Relaxed surfaces of GeAs4Te7 (P-3m1)

Miller indices refer to the conventional cell with roughly a = 4.1 Å, c = 23.5 Å. A slab's termination, or an adsorbate's site, needn't be the most stable one. Unless it was free, the lattice is the bulk crystal's, which may come from another functional.

A (0001) slab (4 As, 1 Ge and 7 Te atoms), relaxed in r2SCAN+rVV10 with the first 6 atoms held:
12
Lattice="4.1051 0 0 -2.0526 3.5551 0 0 0 34.2725" pbc="T T F"
Ge 0 0 12.334
Te 2.053 1.185 14.095
As 0 2.37 15.957
Te 0 0 17.538
Te 2.053 1.185 20.282
As 0 2.37 21.882
Te 0 0 7.217
As 2.053 1.185 8.753
Te 0 2.37 10.617
Te 0 0 23.686
As 2.053 1.185 25.519
Te 0 2.37 27.075

A (0001) slab (8 As, 2 Ge and 14 Te atoms), relaxed in r2SCAN+rVV10 with the first 13 atoms held:
24
Lattice="4.1051 0 0 -2.0526 3.5551 0 0 0 57.029" pbc="T T F"
Te 0 0 17.538
Te 2.053 1.185 20.282
As 0 2.37 21.882
Te 0 0 23.712
As 2.053 1.185 25.543
Te 0 2.37 27.142
Te 0 0 29.887
As 2.053 1.185 31.467
Te 0 2.37 33.329
Ge 0 0 35.09
Te 2.053 1.185 36.852
As 0 2.37 38.714
Te 0 0 40.294
Te 0 0 7.261
As 2.053 1.185 8.797
Te 0 2.37 10.661
Ge 0 0 12.38
Te 2.053 1.185 14.129
As 0 2.37 15.974
Te 2.053 1.185 43.333
As 0 2.37 44.92
Te 0 0 46.728
As 2.053 1.185 48.559
Te 0 2.37 50.118
